Relaxed surfaces of MgAl12 (R-3)

Miller indices refer to the conventional cell with roughly a = 10.2 Å, c = 7.0 Å. A slab's termination, or an adsorbate's site, needn't be the most stable one. Unless it was free, the lattice is the bulk crystal's, which may come from another functional.

A (13-41) slab (48 Al and 4 Mg atoms), relaxed in r2SCAN:
52
Lattice="7.5342 0 0 2.6584 12.1221 0 0 0 21.3327" pbc="T T F"
Mg 6.99 7.147 6.928
Al 3.217 0.615 7.221
Al 0.561 1.58 7.166
Al 5.374 2.461 7.217
Al 2.716 3.402 7.189
Al 7.547 4.307 7.196
Al 4.802 5.258 7.185
Al 2.155 6.193 7.211
Al 4.274 8.08 7.218
Al 9.157 9.049 7.232
Al 6.433 9.988 7.197
Al 3.75 10.873 7.17
Al 8.559 11.826 7.18
Mg 0.004 0.006 9.507
Al 4.822 0.921 9.538
Al 2.167 1.888 9.531
Al 6.981 2.825 9.511
Al 4.311 3.725 9.502
Al 1.593 4.673 9.496
Al 6.438 5.623 9.5
Al 3.751 6.537 9.5
Al 8.571 7.46 9.516
Al 5.914 8.383 9.503
Al 3.22 9.306 9.542
Al 8.028 10.241 9.525
Al 5.366 11.173 9.529
Al 1.62 0.304 11.837
Al 6.436 1.251 11.831
Al 3.766 2.152 11.821
Al 1.045 3.089 11.801
Al 5.925 4.056 11.795
Mg 3.209 4.971 11.826
Al 8.04 5.926 11.804
Al 5.377 6.858 11.808
Al 2.651 7.793 11.791
Al 7.492 8.716 11.829
Al 4.834 9.639 11.817
Al 9.654 10.561 11.833
Al 6.968 11.476 11.833
Al 3.2 0.669 14.137
Al 0.497 1.574 14.144
Al 5.373 2.515 14.116
Al 7.53 4.361 14.112
Al 6.973 7.111 14.136
Al 4.248 8.05 14.101
Al 9.131 9.019 14.114
Al 3.716 10.905 14.121
Al 8.604 11.841 14.148
Al 2.652 3.397 14.167
Al 4.846 5.273 14.153
Al 2.121 6.225 14.163
Mg 6.416 9.951 14.405

A (13-41) slab with F added as an adsorbate (48 Al, 1 F and 4 Mg atoms), relaxed in r2SCAN with the first 26 atoms held:
53
Lattice="7.5342 0 0 2.6584 12.1221 0 0 0 21.3327" pbc="T T F"
Mg 6.99 7.147 5.678
Al 0.561 1.58 5.916
Al 2.716 3.402 5.939
Al 7.547 4.307 5.946
Al 4.802 5.258 5.935
Al 6.433 9.988 5.947
Al 3.75 10.873 5.92
Al 8.559 11.826 5.93
Al 3.217 0.615 5.971
Al 5.374 2.461 5.967
Al 2.155 6.193 5.961
Al 4.274 8.08 5.968
Al 9.157 9.049 5.982
Al 1.593 4.673 8.246
Al 3.751 6.537 8.25
Mg 0.004 0.006 8.257
Al 4.822 0.921 8.288
Al 2.167 1.888 8.281
Al 6.981 2.825 8.261
Al 4.311 3.725 8.252
Al 6.438 5.623 8.25
Al 8.571 7.46 8.266
Al 5.914 8.383 8.253
Al 3.22 9.306 8.292
Al 8.028 10.241 8.275
Al 5.366 11.173 8.279
Al 1.613 0.326 10.539
Al 6.429 1.271 10.539
Al 3.772 2.167 10.539
Al 1.058 3.093 10.504
Al 5.933 4.066 10.519
Al 8.055 5.905 10.497
Al 2.648 7.794 10.533
Al 9.626 10.57 10.547
Mg 3.228 4.976 10.556
Al 5.371 6.896 10.583
Al 7.468 8.724 10.567
Al 4.814 9.633 10.625
Al 6.943 11.474 10.566
Al 0.494 1.595 12.84
Al 5.376 2.539 12.827
Al 7.576 4.323 12.816
Al 7.135 7.01 12.779
Al 9.119 9.054 12.848
Al 3.648 11.007 12.778
Al 8.551 11.876 12.844
Al 3.182 0.674 12.861
Al 2.683 3.388 12.882
Al 4.906 5.313 12.88
Al 2.205 6.2 12.901
Al 4.183 8.078 12.959
Mg 6.386 9.957 13.273
F 5.196 8.734 14.304

A (13-41) slab with F added as an adsorbate (48 Al, 1 F and 4 Mg atoms), relaxed in r2SCAN with the first 26 atoms held:
53
Lattice="7.5342 0 0 2.6584 12.1221 0 0 0 21.3327" pbc="T T F"
Mg 6.99 7.147 5.678
Al 0.561 1.58 5.916
Al 2.716 3.402 5.939
Al 7.547 4.307 5.946
Al 4.802 5.258 5.935
Al 6.433 9.988 5.947
Al 3.75 10.873 5.92
Al 8.559 11.826 5.93
Al 3.217 0.615 5.971
Al 5.374 2.461 5.967
Al 2.155 6.193 5.961
Al 4.274 8.08 5.968
Al 9.157 9.049 5.982
Al 1.593 4.673 8.246
Al 3.751 6.537 8.25
Mg 0.004 0.006 8.257
Al 4.822 0.921 8.288
Al 2.167 1.888 8.281
Al 6.981 2.825 8.261
Al 4.311 3.725 8.252
Al 6.438 5.623 8.25
Al 8.571 7.46 8.266
Al 5.914 8.383 8.253
Al 3.22 9.306 8.292
Al 8.028 10.241 8.275
Al 5.366 11.173 8.279
Al 6.448 1.287 10.538
Al 3.768 2.168 10.538
Al 1.061 3.101 10.515
Al 5.932 4.066 10.521
Al 8.047 5.92 10.537
Al 5.387 6.857 10.532
Al 2.662 7.782 10.496
Al 4.817 9.638 10.536
Al 1.612 0.31 10.553
Mg 3.219 4.97 10.557
Al 7.487 8.725 10.564
Al 9.627 10.566 10.582
Al 6.964 11.486 10.572
Al 3.202 0.689 12.83
Al 5.388 2.538 12.845
Al 7.544 4.361 12.844
Al 6.985 7.103 12.847
Al 4.242 8.021 12.814
Al 9.176 8.935 12.797
Al 3.683 10.925 12.813
Al 8.597 11.959 12.849
Al 0.516 1.595 12.857
Al 2.675 3.392 12.888
Al 4.859 5.277 12.883
Al 2.134 6.194 12.905
Mg 6.327 9.941 13.11
F 8.136 10.349 13.915

A (13-41) slab with F added as an adsorbate (48 Al, 1 F and 4 Mg atoms), relaxed in r2SCAN with the first 26 atoms held:
53
Lattice="7.5342 0 0 2.6584 12.1221 0 0 0 21.3327" pbc="T T F"
Mg 6.99 7.147 5.678
Al 0.561 1.58 5.916
Al 2.716 3.402 5.939
Al 7.547 4.307 5.946
Al 4.802 5.258 5.935
Al 6.433 9.988 5.947
Al 3.75 10.873 5.92
Al 8.559 11.826 5.93
Al 3.217 0.615 5.971
Al 5.374 2.461 5.967
Al 2.155 6.193 5.961
Al 4.274 8.08 5.968
Al 9.157 9.049 5.982
Al 1.593 4.673 8.246
Al 3.751 6.537 8.25
Mg 0.004 0.006 8.257
Al 4.822 0.921 8.288
Al 2.167 1.888 8.281
Al 6.981 2.825 8.261
Al 4.311 3.725 8.252
Al 6.438 5.623 8.25
Al 8.571 7.46 8.266
Al 5.914 8.383 8.253
Al 3.22 9.306 8.292
Al 8.028 10.241 8.275
Al 5.366 11.173 8.279
Al 6.442 1.251 10.544
Al 3.77 2.167 10.536
Al 1.051 3.083 10.503
Al 5.918 4.058 10.509
Al 8.057 5.932 10.519
Al 5.384 6.849 10.519
Al 2.644 7.782 10.522
Al 7.495 8.722 10.541
Al 4.838 9.639 10.538
Al 1.63 0.306 10.555
Mg 3.181 5.003 10.624
Al 9.662 10.564 10.559
Al 6.969 11.485 10.55
Al 0.516 1.559 12.844
Al 5.407 2.504 12.815
Al 7.575 4.353 12.783
Al 7.02 7.106 12.817
Al 4.275 8.03 12.776
Al 9.155 9.013 12.811
Al 3.734 10.911 12.835
Al 3.221 0.662 12.856
Al 2.678 3.346 12.878
Al 4.903 5.265 12.855
Al 8.62 11.835 12.852
Mg 6.43 9.947 13.123
Al 2.178 6.189 13.301
F 2.194 6.191 14.984

A (0001) slab (48 Al and 4 Mg atoms), relaxed in r2SCAN:
52
Lattice="10.2555 0 0 5.1278 8.8815 0 0 0 21.3434" pbc="T T F"
Mg 0 0 6.929
Al 2.799 0.69 7.223
Al 5.509 1.379 7.214
Al 8.258 2.079 7.223
Al 11.041 2.773 7.236
Al 3.568 3.421 7.214
Al 6.307 4.081 7.214
Al 9.033 4.784 7.178
Al 11.851 5.431 7.178
Al 4.326 6.112 7.223
Al 7.137 6.815 7.236
Al 9.882 7.548 7.178
Al 12.589 8.175 7.236
Al 8.696 0.443 9.512
Al 1.163 1.129 9.512
Al 3.936 1.825 9.522
Al 6.707 2.496 9.522
Al 9.454 3.155 9.531
Al 12.248 3.85 9.535
Al 4.74 4.56 9.522
Al 7.466 5.231 9.535
Mg 10.256 5.921 9.497
Al 13.052 6.61 9.531
Al 5.524 7.31 9.512
Al 8.261 7.998 9.531
Al 11.053 8.682 9.535
Al 4.33 0.2 11.809
Al 7.122 0.884 11.812
Al 9.859 1.572 11.831
Al 2.332 2.272 11.812
Mg 5.128 2.961 11.846
Al 7.917 3.65 11.809
Al 10.643 4.322 11.822
Al 3.135 5.031 11.809
Al 5.929 5.726 11.812
Al 8.677 6.385 11.822
Al 11.447 7.056 11.822
Al 14.22 7.752 11.831
Al 6.687 8.439 11.831
Al 2.794 0.706 14.107
Al 8.247 2.067 14.107
Al 11.058 2.769 14.121
Al 9.076 4.8 14.129
Al 11.816 5.46 14.129
Al 4.342 6.108 14.107
Al 7.125 6.802 14.121
Al 9.874 7.502 14.129
Al 12.584 8.191 14.121
Al 5.501 1.333 14.165
Al 3.532 3.45 14.165
Al 6.35 4.098 14.165
Mg 0 0 14.415

A (0001) slab with F added as an adsorbate (48 Al, 1 F and 4 Mg atoms), relaxed in r2SCAN with the first 26 atoms held:
53
Lattice="10.2555 0 0 5.1278 8.8815 0 0 0 21.3434" pbc="T T F"
Mg 0 0 5.679
Al 9.033 4.784 5.928
Al 11.851 5.431 5.928
Al 9.882 7.548 5.928
Al 2.799 0.69 5.973
Al 5.509 1.379 5.964
Al 8.258 2.079 5.973
Al 11.041 2.773 5.986
Al 3.568 3.421 5.964
Al 6.307 4.081 5.964
Al 4.326 6.112 5.973
Al 7.137 6.815 5.986
Al 12.589 8.175 5.986
Mg 10.256 5.921 8.247
Al 8.696 0.443 8.262
Al 1.163 1.129 8.262
Al 3.936 1.825 8.272
Al 6.707 2.496 8.272
Al 9.454 3.155 8.281
Al 12.248 3.85 8.285
Al 4.74 4.56 8.272
Al 7.466 5.231 8.285
Al 13.052 6.61 8.281
Al 5.524 7.31 8.262
Al 8.261 7.998 8.281
Al 11.053 8.682 8.285
Al 4.31 0.21 10.517
Al 7.101 0.899 10.501
Al 2.327 2.272 10.535
Al 7.912 3.656 10.526
Al 10.64 4.305 10.532
Al 3.13 5.034 10.523
Al 8.705 6.375 10.502
Al 11.437 7.051 10.508
Al 9.855 1.568 10.554
Mg 5.118 2.975 10.576
Al 5.915 5.731 10.561
Al 14.215 7.737 10.605
Al 6.67 8.426 10.552
Al 7.298 6.779 12.747
Al 2.769 0.686 12.84
Al 8.227 2.066 12.831
Al 9.906 7.492 12.836
Al 12.506 8.227 12.757
Al 5.463 1.352 12.89
Al 11.051 2.742 12.853
Al 3.531 3.435 12.923
Al 6.354 4.124 12.905
Al 9.136 4.771 12.854
Al 11.817 5.463 12.851
Al 4.297 6.054 12.949
Mg 15.362 8.856 13.245
F 4.768 7.182 14.279

A (0001) slab with F added as an adsorbate (48 Al, 1 F and 4 Mg atoms), relaxed in r2SCAN with the first 26 atoms held:
53
Lattice="10.2555 0 0 5.1278 8.8815 0 0 0 21.3434" pbc="T T F"
Mg 0 0 5.679
Al 9.033 4.784 5.928
Al 11.851 5.431 5.928
Al 9.882 7.548 5.928
Al 2.799 0.69 5.973
Al 5.509 1.379 5.964
Al 8.258 2.079 5.973
Al 11.041 2.773 5.986
Al 3.568 3.421 5.964
Al 6.307 4.081 5.964
Al 4.326 6.112 5.973
Al 7.137 6.815 5.986
Al 12.589 8.175 5.986
Mg 10.256 5.921 8.247
Al 8.696 0.443 8.262
Al 1.163 1.129 8.262
Al 3.936 1.825 8.272
Al 6.707 2.496 8.272
Al 9.454 3.155 8.281
Al 12.248 3.85 8.285
Al 4.74 4.56 8.272
Al 7.466 5.231 8.285
Al 13.052 6.61 8.281
Al 5.524 7.31 8.262
Al 8.261 7.998 8.281
Al 11.053 8.682 8.285
Al 4.339 0.196 10.504
Al 7.111 0.887 10.526
Al 9.86 1.575 10.534
Al 2.331 2.294 10.517
Al 7.908 3.64 10.515
Al 10.634 4.325 10.525
Al 3.133 5.024 10.511
Al 5.94 5.72 10.513
Al 8.686 6.384 10.521
Al 11.453 7.049 10.532
Al 14.215 7.755 10.535
Al 6.691 8.437 10.532
Mg 5.081 2.971 10.646
Al 2.831 0.71 12.781
Al 8.285 2.067 12.822
Al 11.067 2.781 12.809
Al 9.094 4.809 12.846
Al 11.829 5.44 12.839
Al 4.368 6.092 12.789
Al 7.162 6.823 12.813
Al 9.912 7.471 12.85
Al 12.608 8.173 12.831
Al 5.539 1.29 12.893
Al 6.399 4.111 12.894
Mg 5.15 8.874 13.126
Al 3.581 3.437 13.323
F 3.591 3.385 15.005
